Relaxed surfaces of Na4SnS4 (P-421c)

Miller indices refer to the conventional cell with roughly a = 7.8 Å, c = 6.9 Å. A slab's termination, or an adsorbate's site, needn't be the most stable one. Unless it was free, the lattice is the bulk crystal's, which may come from another functional.

A (110) slab (16 Na, 16 S and 4 Sn atoms), relaxed in r2SCAN+rVV10:
36
Lattice="6.9394 0 0 0 10.9713 0 0 0 24.6264" pbc="T T F"
Na 6.477 1.478 7.643
Na 3.007 4.008 7.643
S 1.459 6.233 7.725
S 4.929 10.224 7.725
Na 3.717 7.738 8.447
Na 0.247 8.719 8.447
S 2.034 1.709 8.768
S 5.504 3.776 8.768
Sn 0.07 5.487 9.529
Sn 3.539 10.97 9.529
S 5.702 7.335 10.367
S 2.233 9.122 10.367
Na 0.202 2.177 10.789
Na 3.672 3.308 10.789
S 4.798 0.823 11.413
S 1.328 4.662 11.413
Na 3.304 6.633 11.711
Na 6.774 9.824 11.711
Na 6.774 6.633 12.916
Na 3.304 9.824 12.916
S 1.328 0.823 13.213
S 4.798 4.662 13.213
Na 3.672 2.177 13.838
Na 0.202 3.308 13.838
S 2.233 7.335 14.26
S 5.702 9.122 14.26
Sn 3.539 5.487 15.098
Sn 0.07 10.97 15.098
S 5.504 1.709 15.859
S 2.034 3.776 15.859
Na 0.247 7.738 16.179
Na 3.717 8.719 16.179
S 4.929 6.233 16.901
S 1.459 10.224 16.901
Na 3.007 1.478 16.984
Na 6.477 4.008 16.984

A (101) slab (16 Na, 16 S and 4 Sn atoms), relaxed in r2SCAN+rVV10:
36
Lattice="7.7578 0 0 0 10.4086 0 0 0 24.5453" pbc="T T F"
S 0.723 9.424 7.407
Na 7.157 1.418 7.687
Na 5.338 6.531 7.947
S 5.764 3.812 8.138
Na 0.711 5.214 8.614
Na 2.96 0.193 8.726
S 1.903 2.713 9.095
S 3.101 6.306 9.487
Sn 3.862 4.032 9.625
Sn 7.75 9.138 9.635
S 5.873 0.246 9.982
S 6.936 6.925 10.125
Na 6.999 2.869 10.578
Na 4.502 8.308 10.909
S 1.82 9.578 11.151
Na 1.492 6.755 11.778
Na 2.247 1.843 11.889
S 4.575 3.467 11.859
S 0.696 4.052 12.686
Na 6.126 5.676 12.656
Na 5.371 0.764 12.767
S 5.699 8.349 13.394
Na 0.623 9.62 13.636
Na 3.12 4.651 13.967
S 3.057 0.594 14.42
S 1.994 7.273 14.564
Sn 7.741 3.488 14.92
Sn 3.871 8.79 14.91
S 6.98 1.213 15.059
S 5.782 4.806 15.45
Na 6.839 7.326 15.819
Na 4.59 2.306 15.932
S 1.885 3.707 16.407
Na 1.459 0.988 16.599
Na 3.278 6.101 16.858
S 4.602 8.503 17.138

A (102) slab (32 Na, 32 S and 8 Sn atoms), relaxed in r2SCAN+rVV10 with the first 30 atoms held:
72
Lattice="7.7578 0 0 0 16.9968 0 0 0 28.9217" pbc="T T F"
S 0.747 13.917 11.703
S 1.869 2.689 12.01
Sn 3.879 7.791 12.085
Na 6.236 15.566 12.179
Na 7.059 6.315 12.515
S 3.132 10.035 12.525
S 7.01 10.504 13.229
Na 3.18 14.223 13.239
Na 2.357 4.973 13.575
S 5.748 0.853 13.745
Sn 0 12.748 13.669
Na 5.401 3.698 14.146
S 4.626 6.622 14.051
Na 0.699 2.013 14.44
S 2.01 16.485 14.355
Na 4.578 11.444 14.482
S 5.888 13.968 14.567
Na 1.522 9.759 14.776
S 0.747 6.835 14.87
S 1.869 12.604 15.177
Sn 3.879 0.709 15.253
Na 6.236 8.484 15.346
S 3.132 2.953 15.692
Na 7.059 16.23 15.683
S 7.01 3.422 16.397
Na 3.18 7.142 16.406
Na 2.357 14.888 16.743
Sn 0 5.666 16.836
S 5.748 10.768 16.912
S 4.626 16.537 17.219
S 5.802 14.947 7.404
Na 5.35 0.566 7.947
S 2.003 13.544 8.1
Na 0.814 16.139 8.148
S 0.764 3.791 8.435
Sn 3.935 14.707 8.871
Na 6.956 5.844 9.297
Na 7.177 13.584 9.291
S 3.172 16.937 9.446
Na 3.009 4.382 10.018
S 7.01 0.498 10.13
Sn 0.035 2.754 10.425
Na 2.425 12.183 10.475
S 5.788 8.032 10.603
S 4.772 13.512 10.853
Na 5.369 10.774 11.083
S 1.979 6.651 11.165
Na 4.55 1.516 11.32
S 5.889 4.049 11.261
Na 0.659 9.011 11.462
Na 1.531 16.823 11.625
Na 5.41 13.631 17.297
Na 4.538 4.446 17.459
Na 0.671 11.941 17.601
S 2.01 9.408 17.66
Na 1.49 2.683 17.839
S 5.858 6.806 17.757
S 0.893 16.942 18.068
S 1.909 5.425 18.319
Na 6.304 1.274 18.446
Sn 3.914 10.703 18.497
S 3.131 12.959 18.791
Na 6.887 9.075 18.903
S 7.051 13.517 19.475
Na 3.077 7.613 19.625
Na 3.298 16.87 19.63
Sn 0.056 15.747 20.051
S 4.643 9.666 20.487
Na 4.693 14.315 20.774
S 5.881 16.91 20.822
Na 1.471 12.891 20.974
S 1.923 15.507 21.517

A (110) slab (24 Na, 24 S and 6 Sn atoms), relaxed in r2SCAN+rVV10 with the first 26 atoms held:
54
Lattice="6.9394 0 0 0 10.9713 0 0 0 30.1121" pbc="T T F"
S 4.787 0.793 11.421
S 1.318 4.692 11.421
Na 3.26 6.658 11.731
Na 6.73 9.799 11.731
Na 6.73 6.658 12.896
Na 3.26 9.799 12.896
S 1.318 0.793 13.206
S 4.787 4.692 13.206
Na 3.679 2.16 13.884
Na 0.21 3.325 13.884
S 2.152 7.336 14.263
S 5.622 9.121 14.263
Sn 0 0 15.056
Sn 3.47 5.486 15.056
S 5.622 1.85 15.849
S 2.152 3.635 15.849
Na 0.21 7.646 16.228
Na 3.679 8.811 16.228
S 4.787 6.279 16.906
S 1.318 10.178 16.906
Na 3.26 1.172 17.216
Na 6.73 4.313 17.216
Na 6.73 1.172 18.381
Na 3.26 4.313 18.381
S 1.318 6.279 18.691
S 4.787 10.178 18.691
Na 6.457 1.473 7.665
Na 2.987 4.012 7.665
S 1.425 6.23 7.723
S 4.894 10.227 7.723
Na 3.682 7.737 8.441
Na 0.212 8.72 8.441
S 2.013 1.718 8.795
S 5.483 3.768 8.795
Sn 0.042 5.493 9.535
Sn 3.511 10.964 9.535
S 5.663 7.341 10.358
S 2.194 9.116 10.358
Na 0.184 2.184 10.817
Na 3.654 3.301 10.817
Na 3.654 7.67 19.295
Na 0.184 8.787 19.295
S 2.194 1.855 19.754
S 5.663 3.631 19.754
Sn 3.511 0.007 20.577
Sn 0.042 5.478 20.577
S 5.483 7.203 21.317
S 2.013 9.254 21.317
Na 0.212 2.251 21.671
Na 3.682 3.234 21.671
S 4.894 0.744 22.389
S 1.425 4.741 22.389
Na 2.987 6.959 22.447
Na 6.457 9.498 22.447
